Relaxed structures from a DFT study of an N vacancy near the interface of Si4O5N2 on Si(001)

They can include metastable forms and reference structures, such as a clean host or a free molecule. Learned potentials proposed many of the starting structures, and made any amorphous part.

A periodic cell (H6N21O54Si154, charge -1), relaxed in HSE06:
235
Lattice="11.5491 0 0 0 11.5491 0 -0.5436 -0.5228 28.8671" pbc="T T T"
O 10.908 7.277 0.135
O 3.296 11.315 0.34
O 0.388 11.351 0.323
Si 10.295 11.415 0.516
Si 9.301 3.826 0.557
O 5.153 6.035 0.611
Si 4.938 11.248 0.623
Si 2.196 3.57 0.659
Si 4.573 7.543 0.67
Si 5.179 3.295 0.818
Si 9.472 7.442 0.979
Si 2.275 7.584 1.045
Si 1.841 11.351 1.136
Si 9.57 1.786 1.829
O 5.561 8.083 1.846
Si 5.469 5.237 2.048
Si 9.56 9.568 1.971
Si 5.481 1.464 2.128
Si 1.804 5.522 2.051
Si 1.846 1.832 2.24
Si 9.385 5.511 2.215
Si 5.536 9.67 2.297
Si 1.82 9.426 2.4
Si 7.582 1.717 3.27
Si 11.364 1.856 3.428
Si 7.4 5.595 3.421
Si 11.403 5.553 3.439
Si 7.621 9.65 3.402
Si 3.658 5.559 3.528
Si 11.341 9.453 3.535
Si 3.705 1.723 3.641
Si 3.695 9.569 3.755
Si 7.503 3.643 4.748
Si 7.507 7.603 4.712
Si 7.588 -0.066 4.835
Si 11.363 7.492 4.827
Si 11.375 11.447 4.807
Si 3.71 3.681 4.934
Si 11.386 3.698 4.878
Si 3.708 7.513 4.89
Si 3.652 11.45 5.07
Si 9.414 7.528 6.149
Si 9.484 -0.105 6.212
Si 5.654 3.667 6.239
Si 9.421 3.694 6.18
Si 1.746 7.53 6.202
Si 5.653 7.552 6.198
Si 1.683 -0.114 6.283
Si 1.757 3.677 6.258
Si 5.665 11.429 6.25
Si 9.456 9.474 7.524
Si 5.634 1.77 7.633
Si 9.464 1.791 7.596
Si 1.757 5.626 7.595
Si 5.66 5.626 7.57
Si 9.428 5.626 7.554
Si 1.73 9.468 7.558
Si 5.632 9.475 7.571
Si 1.742 1.782 7.651
Si 3.71 5.634 8.936
Si 11.364 5.631 8.938
Si 3.671 9.481 8.903
Si 7.553 9.484 8.928
Si 11.372 9.48 8.917
Si 3.694 1.764 8.982
Si 7.551 1.76 8.979
Si 11.375 1.779 8.989
Si 7.547 5.631 8.967
Si -0.16 -0.173 10.332
Si 3.689 -0.185 10.319
Si 7.544 -0.171 10.344
Si -0.164 3.705 10.317
Si 3.699 3.711 10.32
Si 7.541 3.692 10.305
Si -0.161 7.583 10.288
Si 3.679 7.578 10.295
Si 7.551 7.579 10.303
Si 9.456 3.662 11.649
Si 5.612 7.634 11.648
Si 1.78 -0.19 11.704
Si 5.599 -0.182 11.704
Si 9.474 -0.173 11.709
Si 1.765 3.697 11.684
Si 5.632 3.711 11.679
Si 1.751 7.548 11.683
Si 9.483 7.612 11.651
Si 9.507 5.635 12.88
Si 1.78 1.754 13.042
Si 5.598 1.763 13.027
Si 5.622 5.703 12.95
Si 9.463 1.758 13.053
Si 1.72 5.618 13.055
Si 1.797 9.442 13.109
Si 5.65 9.482 13.149
Si 9.455 9.48 13.12
Si 7.619 5.807 14.18
Si 3.712 5.666 14.324
Si -0.142 1.728 14.401
Si 7.51 1.74 14.384
Si 3.697 1.808 14.429
Si -0.27 5.502 14.385
Si -0.15 9.406 14.457
Si 3.72 9.428 14.528
Si 7.573 9.565 14.585
Si 7.452 3.865 15.371
Si 3.633 3.796 15.746
Si -0.201 7.42 15.738
Si -0.173 -0.196 15.781
Si 3.721 -0.121 15.79
Si -0.293 3.582 15.84
Si 7.685 7.537 15.799
Si 3.758 7.45 15.883
Si 7.614 -0.024 16.038
Si 5.667 4.411 16.772
Si 1.749 0.19 17.012
H 1.761 1.688 17.005
Si 9.065 3.418 16.968
Si 1.702 4.34 17.04
Si 5.8 6.77 16.965
Si 1.714 6.857 16.951
Si 5.539 -0.079 17.293
Si 9.569 7.419 17.304
Si 9.66 0.015 17.411
O 7.992 2.117 17.421
O 5.306 10.08 18.187
O 6.095 3.855 18.284
O 1.447 7.811 18.269
N 5.535 1.283 18.423
N 9.31 4.088 18.412
O 9.497 10.338 18.446
O 10.244 1.172 18.467
Si 6.844 2.437 18.525
O 1.994 3.68 18.521
O 6.203 6.925 18.552
Si 9.648 5.623 18.768
Si 9.383 8.931 19.224
Si 1.829 -0.058 19.35
O -0.359 5.778 19.37
N 3.527 -0.125 19.647
O 3.454 8.652 19.626
Si 4.426 9.943 19.564
Si 1.853 8.369 19.719
Si 4.483 1.305 19.796
Si 7.166 7.124 19.843
N 1.024 1.48 19.928
N 7.79 8.744 19.86
Si 10.845 1.314 19.987
O 7.413 2.248 20.015
Si 1.883 3.042 20.007
N 1.202 9.977 20.028
N 8.582 6.142 20.056
N 3.436 2.52 20.579
O 10.388 8.96 20.577
O 7.581 -0.274 20.85
O 10.589 -0.055 20.805
Si 0.44 5.785 20.76
O 1.427 7.138 20.75
O 5.446 9.749 20.798
O 10.165 2.434 20.935
O 1.262 4.327 20.894
H 6.229 6.944 20.956
Si 7.054 9.764 21.007
Si -0.134 10.147 21.087
Si 7.031 1.21 21.208
N 5.35 1.191 21.327
Si 9.044 5.723 21.637
N 10.763 5.915 21.998
H 2.912 0.506 22.096
Si 3.862 1.619 22.069
O 8.663 4.213 22.089
Si 9.229 2.715 22.232
O 7.932 1.75 22.434
O 7.365 9.234 22.523
O 8.102 6.669 22.565
O 0.47 10.329 22.613
O 5.632 7.46 23.35
Si 7.229 7.812 23.275
O 3.928 2.047 23.645
O 10.08 2.499 23.59
H 1.349 4.87 23.655
Si 10.944 6.167 23.687
O 10.763 7.747 24.067
Si 0.956 10.879 24.09
O 2.452 -0.045 24.341
H 7.061 4.393 24.315
N 0.839 5.464 24.293
O 3.221 8.09 24.326
O 9.646 5.533 24.446
O -0.016 0.542 24.529
Si 4.705 7.522 24.671
Si 3.543 1.035 24.897
Si 10.451 1.67 24.915
N 7.81 7.756 24.895
N 0.862 9.484 25.086
N 7.107 4.954 25.153
Si 8.378 6.098 25.28
Si 10.892 8.752 25.333
O 4.863 0.243 25.412
O 4.611 6.034 25.351
Si 2.179 8.5 25.521
O 9.771 9.905 25.466
O 9.198 0.915 25.618
N 5.36 8.621 25.822
Si 1.334 5.547 25.939
O 11.021 2.738 25.98
Si 7.042 8.833 26.018
N 7.252 10.557 26.026
O 3.026 1.956 26.126
Si 5.735 5.151 26.151
O 1.803 7.073 26.2
Si 8.883 11.015 26.26
O 2.468 4.475 26.376
Si 5.894 -0.088 26.639
O 2.937 9.368 26.643
O 10.896 7.908 26.709
N 5.089 3.685 26.787
N 8.863 6.171 26.91
Si 3.394 3.296 26.998
N -0.012 5.243 26.977
Si 4.429 9.097 27.17
O 6.437 1.297 27.282
Si -0.406 3.603 27.33
O 6.295 6.029 27.409
Si 10.453 6.506 27.397
O 7.443 8.381 27.533
Si 6.058 2.752 27.919
Si 7.628 6.799 27.92
N 5.074 10.534 27.878
O 9.206 11.011 27.856
O 0.701 2.854 28.226
O 4.352 7.898 28.235
O 9.863 3.581 28.284
O 7.417 3.407 28.493
H 1.212 7.283 28.554
N 3.179 3.003 28.718

A periodic cell (H6N21O54Si154, charge -1), relaxed in HSE06:
235
Lattice="11.5491 0 0 0 11.5491 0 -0.5436 -0.5228 28.8671" pbc="T T T"
O 10.913 7.269 0.147
O 0.395 11.347 0.32
O 3.305 11.317 0.336
Si 10.303 11.415 0.512
Si 9.306 3.834 0.57
O 5.161 6.029 0.61
Si 4.946 11.247 0.628
Si 2.198 3.566 0.651
Si 4.581 7.536 0.67
Si 5.186 3.294 0.825
Si 9.473 7.438 0.984
Si 2.279 7.581 1.027
Si 1.848 11.348 1.131
Si 9.563 1.784 1.82
O 5.545 8.07 1.867
Si 1.797 5.521 2.036
Si 9.555 9.566 1.959
Si 5.479 1.46 2.13
Si 5.468 5.237 2.052
Si 1.842 1.829 2.23
Si 9.379 5.514 2.224
Si 5.53 9.662 2.301
Si 1.818 9.417 2.386
Si 7.579 1.714 3.262
Si 11.355 1.853 3.412
Si 7.393 5.595 3.424
Si 11.4 5.554 3.432
Si 7.619 9.641 3.391
Si 3.647 5.557 3.519
Si 11.335 9.442 3.516
Si 3.695 1.72 3.633
Si 3.684 9.562 3.75
Si 7.492 3.638 4.738
Si 7.494 7.601 4.712
Si 7.579 -0.076 4.815
Si 11.35 7.49 4.822
Si 11.354 11.437 4.777
Si 3.694 3.678 4.922
Si 11.371 3.696 4.86
Si 3.692 7.509 4.887
Si 3.633 11.445 5.057
Si 9.4 7.523 6.145
Si 1.736 3.672 6.236
Si 5.639 3.661 6.22
Si 9.407 3.69 6.165
Si 1.728 7.524 6.199
Si 5.635 7.547 6.196
Si 1.651 11.42 6.247
Si 5.655 11.415 6.219
Si 9.47 11.434 6.191
Si 9.409 5.617 7.545
Si 1.697 9.469 7.542
Si 9.434 9.472 7.514
Si 1.702 1.764 7.601
Si 5.619 1.752 7.592
Si 9.444 1.781 7.571
Si 1.734 5.612 7.584
Si 5.64 5.612 7.559
Si 5.608 9.477 7.559
Si 3.658 1.726 8.895
Si 7.528 1.749 8.945
Si 3.687 5.608 8.92
Si 11.342 5.619 8.933
Si 3.637 9.493 8.88
Si 7.529 9.485 8.917
Si 11.344 9.479 8.912
Si 11.351 1.768 8.959
Si 7.524 5.617 8.956
Si 3.658 3.63 10.241
Si 3.642 7.58 10.243
Si -0.19 -0.166 10.321
Si 3.647 -0.164 10.296
Si 7.517 -0.164 10.33
Si -0.191 3.68 10.298
Si 7.513 3.667 10.282
Si -0.191 7.577 10.276
Si 7.52 7.573 10.282
Si 1.756 3.642 11.632
Si 5.566 3.629 11.602
Si 9.427 3.637 11.63
Si 1.736 7.549 11.648
Si 5.56 7.641 11.593
Si 9.447 7.597 11.636
Si 1.746 -0.167 11.699
Si 5.558 -0.158 11.675
Si 9.445 -0.159 11.7
Si 5.457 5.641 12.771
Si 1.725 5.574 12.948
Si 9.453 5.607 12.853
Si 5.588 1.748 13.064
Si 1.718 1.759 13.085
Si 9.435 1.757 13.082
Si 1.791 9.454 13.071
Si 5.597 9.508 13.091
Si 9.434 9.485 13.083
Si 7.419 5.705 13.947
Si -0.23 5.472 14.259
Si 3.662 5.667 14.286
Si 3.664 1.816 14.437
Si -0.154 9.413 14.392
Si -0.213 1.734 14.497
Si 7.516 1.71 14.472
Si 3.702 9.451 14.516
Si 7.52 9.59 14.494
Si 7.36 3.884 15.339
Si 7.428 7.464 15.439
Si -0.216 7.383 15.549
Si 3.596 3.815 15.736
Si -0.179 -0.258 15.813
Si 3.746 -0.101 15.804
Si -0.296 3.681 15.867
Si 3.689 7.462 15.856
Si 7.661 -0.123 16.107
Si 9.308 7.24 16.682
Si 5.602 4.449 16.794
Si 9.074 4.043 16.855
Si 5.746 6.798 16.919
Si 1.624 6.904 16.922
Si 1.76 0.168 17.015
H 1.731 1.667 17.02
Si 1.69 4.398 17.051
Si 5.596 -0.037 17.299
N 9.297 5.626 17.499
Si 9.759 -0.285 17.56
O 8.329 2.869 17.83
O 5.352 10.114 18.178
O 5.996 3.952 18.346
O 1.358 7.851 18.256
N 5.671 1.347 18.421
O 1.98 3.703 18.524
O 6.244 7.015 18.476
O 9.832 9.928 18.5
O 10.178 0.938 18.605
Si 6.909 2.634 18.607
Si 9.759 6.357 18.97
Si 1.855 -0.062 19.354
O 11.175 5.634 19.404
Si 9.578 8.667 19.532
Si 4.45 9.941 19.534
N 3.574 -0.105 19.61
O 3.435 8.674 19.56
Si 1.833 8.381 19.702
Si 4.548 1.323 19.775
Si 7.131 7.076 19.837
N 1.035 1.477 19.923
Si 1.906 3.037 20
N 7.884 8.645 19.96
Si 10.864 1.258 20.059
O 7.384 2.339 20.116
N 8.479 5.962 20.08
N 1.21 9.993 20.076
N 3.469 2.514 20.558
O 1.42 7.12 20.718
O 7.583 -0.288 20.781
Si 0.457 5.749 20.787
O 5.48 9.691 20.752
O 10.14 2.457 20.882
O 1.292 4.306 20.922
H 6.141 6.879 20.903
O 10.441 8.994 20.947
O 10.66 -0.019 21.015
Si 7.089 9.733 20.997
Si 7.045 1.185 21.219
Si -0.043 10.182 21.246
N 5.364 1.156 21.331
Si 9.011 5.657 21.674
N 10.75 5.893 22.002
H 2.897 0.515 22.094
Si 3.875 1.605 22.056
Si 9.251 2.665 22.24
O 8.657 4.159 22.177
O 7.983 1.662 22.448
O 7.357 9.253 22.542
O 8.084 6.654 22.567
O 0.648 10.372 22.708
Si 7.237 7.819 23.281
O 5.641 7.464 23.357
O 3.963 2.046 23.63
O 10.161 2.432 23.553
H 1.276 4.759 23.701
Si 10.959 6.174 23.69
O 10.823 7.753 24.081
Si 1.044 10.901 24.197
H 7.072 4.406 24.312
N 0.854 5.461 24.291
O 2.543 -0.053 24.408
O 9.655 5.55 24.444
O 3.236 8.096 24.35
O 0.072 0.56 24.635
Si 4.721 7.526 24.683
Si 3.613 1.06 24.913
Si 10.49 1.665 24.93
N 7.832 7.763 24.895
N 7.12 4.96 25.155
N 0.895 9.495 25.162
Si 8.389 6.104 25.286
O 4.94 0.288 25.425
O 4.625 6.038 25.36
Si 10.924 8.756 25.354
O 9.798 9.906 25.456
O 9.223 0.912 25.601
Si 2.206 8.495 25.558
N 5.386 8.626 25.827
Si 1.343 5.542 25.943
O 10.996 2.779 25.975
Si 7.068 8.838 26.022
N 7.281 10.56 26.034
O 3.065 1.973 26.128
Si 5.751 5.154 26.156
O 1.81 7.065 26.208
Si 8.912 11.015 26.253
O 2.48 4.475 26.378
Si 5.939 -0.077 26.663
O 10.899 7.911 26.726
O 2.97 9.35 26.682
N 5.109 3.69 26.797
N 8.876 6.169 26.914
Si 3.414 3.308 27.009
N 0.002 5.247 26.991
Si 4.47 9.095 27.186
O 6.481 1.303 27.318
Si -0.4 3.612 27.34
O 6.308 6.035 27.411
Si 10.463 6.505 27.409
O 7.466 8.383 27.535
O 9.232 11.019 27.847
Si 6.076 2.761 27.934
Si 7.641 6.8 27.924
N 5.103 10.54 27.888
O 0.717 2.843 28.205
O 4.405 7.896 28.25
O 9.884 3.589 28.313
O 7.43 3.435 28.497
H 1.215 7.285 28.537
N 3.189 3.007 28.723

A periodic cell (H12N43O108Si308, charge +1), relaxed in HSE06:
471
Lattice="11.5491 11.5491 0 -11.5491 11.5491 0 -0.5436 -0.5228 28.8671" pbc="T T T"
O -0.63 7.274 0.157
O -0.645 18.811 0.156
O -11.158 11.35 0.333
O 3.302 11.318 0.347
O 0.392 11.353 0.328
O -8.246 11.318 0.353
Si -1.249 11.423 0.517
Si 10.299 11.416 0.53
Si -2.242 3.825 0.557
O 5.161 6.033 0.612
Si 4.943 11.249 0.634
Si -6.605 11.251 0.641
Si -2.253 15.381 0.571
O 5.153 17.579 0.618
Si 2.199 3.569 0.668
Si -6.973 7.538 0.685
Si 4.58 7.54 0.674
Si 2.19 15.113 0.666
Si -6.368 14.844 0.826
Si 5.176 14.838 0.834
Si -2.068 7.444 0.999
Si 2.28 7.582 1.038
Si -2.085 18.989 0.992
Si 2.276 19.132 1.044
Si -9.704 11.351 1.143
Si 1.845 11.35 1.139
Si -1.986 13.337 1.83
Si 9.567 13.337 1.831
O -6 8.071 1.875
O 5.559 8.076 1.858
Si 1.801 5.524 2.048
Si -1.99 9.574 1.969
Si 9.555 9.567 1.973
Si 1.796 17.071 2.047
Si -6.066 13.015 2.138
Si 5.483 13.008 2.14
Si -6.079 16.787 2.052
Si 5.469 16.782 2.055
Si -2.158 5.507 2.218
Si -9.704 13.38 2.245
Si 1.842 13.377 2.245
Si -2.172 17.062 2.227
Si -6.014 9.664 2.308
Si 5.535 9.665 2.302
Si 1.818 9.42 2.394
Si 1.818 20.97 2.4
Si -3.968 13.267 3.271
Si 7.583 13.268 3.27
Si -0.189 1.859 3.424
Si -4.147 5.593 3.419
Si -0.145 5.555 3.438
Si -3.927 9.645 3.399
Si 7.618 9.646 3.401
Si -0.191 13.407 3.423
Si -4.155 17.146 3.427
Si -0.15 17.106 3.437
Si 3.653 5.56 3.523
Si -0.209 9.45 3.526
Si 3.651 17.107 3.524
Si -0.21 20.996 3.529
Si -7.847 13.273 3.642
Si 3.7 13.27 3.641
Si -7.859 9.565 3.757
Si 3.689 9.564 3.752
Si -4.045 7.6 4.71
Si 7.498 7.603 4.714
Si -4.051 15.193 4.744
Si 7.5 15.192 4.743
Si -0.194 7.493 4.822
Si -0.184 11.445 4.791
Si 11.364 11.444 4.79
Si -3.966 11.479 4.824
Si 7.583 11.48 4.824
Si -0.192 19.041 4.825
Si -0.17 3.701 4.87
Si 3.698 7.512 4.887
Si -7.848 15.232 4.927
Si 3.702 15.23 4.927
Si -0.171 15.251 4.869
Si 3.701 19.059 4.888
Si -7.906 11.449 5.063
Si 3.642 11.446 5.061
Si -2.141 7.525 6.145
Si -2.142 19.076 6.143
Si -2.134 3.695 6.171
Si 1.747 3.679 6.245
Si -5.904 7.549 6.192
Si 1.735 7.529 6.196
Si 5.64 7.55 6.195
Si -5.889 11.421 6.228
Si -2.071 11.439 6.196
Si 5.659 11.423 6.228
Si 9.478 11.441 6.197
Si -5.904 15.216 6.224
Si -2.135 15.244 6.169
Si 1.748 15.229 6.243
Si 5.648 15.217 6.223
Si 1.739 19.077 6.198
Si -9.882 11.432 6.26
Si 1.668 11.431 6.26
Si -2.128 5.622 7.549
Si -2.104 9.474 7.513
Si 1.709 9.472 7.541
Si 9.446 9.476 7.512
Si -2.129 17.173 7.544
Si 1.714 21.021 7.541
Si 1.722 1.776 7.619
Si -5.897 5.62 7.561
Si 1.743 5.622 7.587
Si -5.928 9.477 7.557
Si 5.618 9.479 7.557
Si -5.923 13.311 7.6
Si -2.095 13.337 7.575
Si 1.724 13.327 7.617
Si 5.627 13.312 7.6
Si 9.455 13.337 7.577
Si -5.906 17.168 7.561
Si 1.752 17.171 7.587
Si -0.196 5.624 8.935
Si 3.692 5.622 8.926
Si -7.896 9.493 8.877
Si -4.007 9.486 8.914
Si -0.192 9.482 8.906
Si 3.649 9.494 8.875
Si 7.54 9.488 8.91
Si -7.87 13.296 8.923
Si -4.012 13.302 8.946
Si 3.679 13.3 8.925
Si 7.538 13.304 8.948
Si -4.016 17.174 8.949
Si -0.193 17.177 8.925
Si 3.705 17.173 8.926
Si -0.19 21.034 8.902
Si -0.186 1.776 8.963
Si -4.012 5.622 8.958
Si -0.185 13.324 8.959
Si -0.172 -0.165 10.313
Si -4.022 3.673 10.286
Si -0.177 3.687 10.305
Si -7.882 7.591 10.257
Si -4.014 7.578 10.282
Si -0.175 7.583 10.274
Si 3.655 7.591 10.253
Si 7.53 7.578 10.275
Si -7.885 11.38 10.29
Si -4.022 11.386 10.324
Si -0.176 11.385 10.313
Si 3.657 11.381 10.288
Si 7.526 11.385 10.322
Si -7.877 15.212 10.272
Si -4.027 15.227 10.274
Si -0.17 15.242 10.29
Si 3.694 15.217 10.275
Si -0.17 19.135 10.267
Si -2.11 3.631 11.632
Si -2.085 7.602 11.63
Si -5.96 7.656 11.611
Si 5.58 7.657 11.6
Si -5.953 15.225 11.621
Si -2.107 15.186 11.607
Si 1.77 15.206 11.636
Si 5.611 15.218 11.645
Si 1.749 19.109 11.648
Si -2.085 19.154 11.616
Si 1.758 3.639 11.657
Si 1.745 7.554 11.654
Si -9.784 11.38 11.688
Si -5.978 11.39 11.667
Si -2.091 11.391 11.685
Si 1.759 11.378 11.688
Si 5.567 11.392 11.66
Si 9.459 11.392 11.681
Si -2.063 5.608 12.841
Si -6.002 5.688 12.845
Si 5.526 5.688 12.829
Si -2.06 17.16 12.821
Si 1.752 5.582 12.963
Si -5.983 13.311 13.021
Si 5.584 13.29 13.044
Si 1.762 17.14 12.958
Si -2.103 1.743 13.075
Si 1.724 1.732 13.094
Si -9.732 9.462 13.07
Si -5.927 9.522 13.11
Si -2.1 9.491 13.075
Si 1.797 9.459 13.076
Si 5.601 9.522 13.096
Si 9.45 9.487 13.062
Si -2.103 13.312 13.052
Si 1.743 13.307 13.06
Si -4.026 5.758 14.039
Si -4.034 17.298 14
Si -0.214 16.982 14.239
Si -0.213 5.429 14.252
Si 3.694 5.668 14.301
Si 3.7 17.226 14.3
Si -0.153 9.412 14.398
Si 7.507 13.231 14.427
Si -4.06 13.284 14.381
Si -0.189 13.259 14.443
Si -7.877 13.362 14.435
Si 3.673 13.361 14.429
Si -0.144 20.97 14.375
Si -0.215 1.661 14.498
Si -7.829 9.463 14.524
Si 3.706 9.466 14.519
Si -3.991 9.624 14.514
Si 7.547 9.622 14.484
Si -4.204 3.839 15.289
Si -4.215 15.42 15.292
Si -0.127 7.356 15.532
Si 7.481 7.541 15.519
Si -0.074 18.924 15.502
Si -4.015 7.538 15.577
Si 3.602 3.809 15.743
Si 3.618 15.36 15.728
Si -0.271 3.605 15.841
Si -0.188 11.309 15.805
Si -7.816 11.454 15.812
Si 3.728 11.457 15.81
Si -0.259 15.174 15.833
Si -7.796 7.474 15.864
Si 3.726 7.474 15.852
Si -11.778 11.227 15.88
Si 7.627 11.438 16.113
Si -3.928 11.546 16.05
Si -2.077 18.614 16.599
Si -2.471 15.449 16.75
Si -2.479 3.852 16.768
Si -2.069 7.074 16.773
Si -5.937 16 16.792
Si 5.63 15.991 16.776
Si -5.755 6.793 16.943
Si 5.765 6.8 16.919
Si 1.689 6.873 16.924
Si 1.715 18.426 16.929
Si -9.814 11.729 17.008
Si 1.742 11.744 17.015
H -9.874 13.228 16.972
H 1.718 13.243 17.001
Si 1.717 15.923 17.043
Si 1.693 4.37 17.06
Si -5.968 11.543 17.305
Si 5.563 11.504 17.315
N -2.268 5.426 17.423
N -2.239 17.061 17.402
Si -1.872 11.512 17.469
Si 9.652 11.171 17.642
O -3.225 2.736 17.798
O -3.231 14.379 17.797
O 1.405 7.84 18.227
O 5.322 10.104 18.194
O -6.158 10.152 18.209
O 1.372 19.389 18.232
O -5.507 15.532 18.342
O 6.041 15.49 18.316
O -1.825 19.286 18.308
N -1.801 7.641 18.406
O -2.089 10.239 18.448
N -5.904 12.935 18.412
N 5.657 12.884 18.436
O 1.965 3.702 18.543
O -5.255 6.981 18.498
O 6.328 7.013 18.457
O -1.313 12.668 18.524
O 1.983 15.266 18.529
Si 6.904 14.148 18.603
Si -4.647 14.178 18.601
O -1.403 0.83 18.677
Si -1.827 17.647 18.914
Si -1.865 6.02 18.954
Si -9.693 11.524 19.337
Si -2.145 20.724 19.256
Si -2.173 8.947 19.414
Si 1.839 11.506 19.35
O -0.374 17.216 19.415
O -0.434 5.463 19.466
O -8.102 8.697 19.516
Si -7.101 9.979 19.54
O 3.419 8.673 19.601
Si 4.414 9.953 19.553
N -7.979 11.478 19.589
N 3.552 11.458 19.612
Si 1.809 8.377 19.69
Si 1.852 19.95 19.668
Si 7.171 7.189 19.821
Si -7.013 12.907 19.78
Si 4.534 12.878 19.793
N 1.01 1.485 19.931
Si -4.417 7.083 19.887
N 7.836 8.806 19.854
N 1.043 13.052 19.932
Si 1.891 3.044 20.025
N -3.758 8.687 20.018
N -10.324 10.012 20.029
N 1.186 9.997 20.036
Si -0.68 12.87 20.025
Si 1.917 14.602 20.009
Si -0.702 1.251 20.102
N -3.076 5.946 20.133
O -4.139 13.872 20.092
O 7.365 13.922 20.126
N -3.006 17.642 20.092
N -8.099 14.076 20.568
N 3.473 14.086 20.567
O -1.132 20.611 20.569
O 1.348 7.109 20.678
O -1.176 9.036 20.742
O 1.415 18.705 20.696
Si 0.428 5.717 20.821
O -6.139 9.741 20.812
O 5.443 9.736 20.781
O 7.576 11.311 20.782
Si 0.477 17.329 20.812
O -1.44 2.448 20.905
H -5.423 6.864 20.928
H 6.2 7.026 20.901
O -3.993 11.267 20.852
O -0.931 11.546 20.901
O -1.392 14.046 20.888
O 1.294 15.886 20.914
O 1.296 4.3 20.963
Si 7.043 9.803 21.011
Si -4.537 9.76 21.085
O 10.658 11.522 21.067
Si -0.097 10.194 21.17
Si -4.507 12.761 21.235
Si 7.024 12.78 21.24
Si -0.039 21.715 21.18
N 5.349 12.711 21.345
N -6.187 12.751 21.324
Si -2.545 5.664 21.738
Si -2.507 17.268 21.709
N -0.812 5.895 22.032
N -0.778 17.492 22.012
H -8.64 12.052 22.074
H 2.877 12.084 22.079
Si -7.682 13.161 22.065
Si 3.86 13.168 22.073
O -2.883 15.755 22.117
O -2.912 4.164 22.211
Si -2.294 14.257 22.243
Si -2.315 2.674 22.279
O -3.572 13.271 22.448
O 7.37 9.265 22.511
O 7.957 13.231 22.475
O -3.475 18.26 22.532
O -3.479 6.696 22.563
O -4.25 9.27 22.61
O -10.939 10.241 22.668
O 0.549 10.361 22.656
O 5.63 7.498 23.346
Si -4.341 7.82 23.328
Si 7.222 7.848 23.292
O -5.927 7.44 23.38
O -1.401 2.449 23.578
O -7.607 13.585 23.636
O 3.942 13.596 23.643
O -1.406 14.036 23.565
H 1.215 4.716 23.734
Si -0.602 6.178 23.723
H 1.211 16.256 23.747
Si -0.587 17.738 23.72
O -0.756 7.757 24.087
Si 0.999 10.894 24.149
O -0.747 19.312 24.098
Si -10.529 10.857 24.151
N 0.844 5.464 24.302
O 3.224 8.104 24.338
H -4.481 15.939 24.324
N 0.848 17.015 24.306
H -4.485 4.383 24.35
O -1.922 5.55 24.447
O -8.327 8.094 24.362
O -9.041 11.487 24.364
O 2.498 11.502 24.364
O -1.927 17.109 24.404
O 0.027 0.516 24.529
O 0.027 12.109 24.57
Si -6.846 7.519 24.71
Si 4.708 7.536 24.681
Si -1.048 1.647 24.932
N -3.732 7.757 24.926
Si -7.969 12.589 24.914
Si 3.577 12.594 24.916
Si -1.077 13.223 24.926
N -3.729 19.323 24.894
N 0.875 9.495 25.125
N -4.446 4.96 25.177
N -4.442 16.517 25.15
N 0.883 21.038 25.159
O 4.618 6.043 25.344
Si -3.177 6.098 25.318
Si -3.175 17.658 25.29
O -6.945 6.035 25.391
Si -0.643 8.761 25.361
O -6.646 11.812 25.426
O 4.903 11.815 25.421
Si -0.638 20.31 25.381
Si 2.19 8.503 25.544
O -1.765 9.912 25.468
O 9.783 9.905 25.48
Si -9.353 8.493 25.572
O -2.343 12.468 25.593
O 9.237 12.461 25.625
N -6.178 8.625 25.844
N 5.372 8.631 25.829
O -0.48 2.738 25.969
Si 1.337 5.545 25.954
Si -4.497 8.839 26.049
Si 7.052 8.847 26.031
N -4.283 10.561 26.044
N 7.268 10.568 26.034
O -0.54 14.313 25.979
Si 1.338 17.088 25.965
O -8.509 13.513 26.125
O 3.04 13.508 26.135
Si -5.815 5.152 26.182
O 1.799 7.073 26.2
Si -5.814 16.706 26.154
O 1.8 18.612 26.221
Si -2.653 11.025 26.262
Si 8.899 11.019 26.277
O 2.472 4.474 26.381
O 2.466 16.011 26.385
O -0.652 7.908 26.727
O -8.595 9.356 26.691
O 2.951 9.363 26.666
Si -5.632 11.471 26.665
Si 5.916 11.473 26.66
O -0.648 19.456 26.743
N -6.453 15.24 26.792
N 5.092 15.233 26.809
N -2.678 6.169 26.937
N -2.678 17.724 26.911
N -0.008 5.239 26.993
Si -8.147 14.849 27.009
Si 3.399 14.843 27.019
N -0.01 16.789 26.997
Si -7.096 9.099 27.201
Si 4.447 9.101 27.186
Si -0.397 3.594 27.335
O -5.088 12.858 27.301
O 6.462 12.854 27.305
Si -0.408 15.151 27.348
O -5.247 6.035 27.431
Si -1.088 6.504 27.421
O -5.25 17.591 27.402
Si -1.093 18.049 27.421
O 7.459 8.385 27.538
O -4.094 8.385 27.56
Si -3.915 6.801 27.949
N -6.458 10.544 27.897
N 5.088 10.541 27.888
O -2.323 11.037 27.853
O 9.213 11.016 27.869
Si -5.484 14.312 27.931
Si 6.061 14.304 27.943
Si -3.917 18.351 27.927
O 0.701 2.847 28.237
O 4.377 7.898 28.244
O 0.702 14.388 28.226
O -1.7 3.546 28.255
O -7.163 7.9 28.262
O -1.686 15.13 28.301
O -4.141 3.43 28.521
H 1.22 7.283 28.545
O -4.133 14.983 28.504
H 1.208 18.837 28.555
N 3.177 14.547 28.733
N -8.367 14.552 28.724
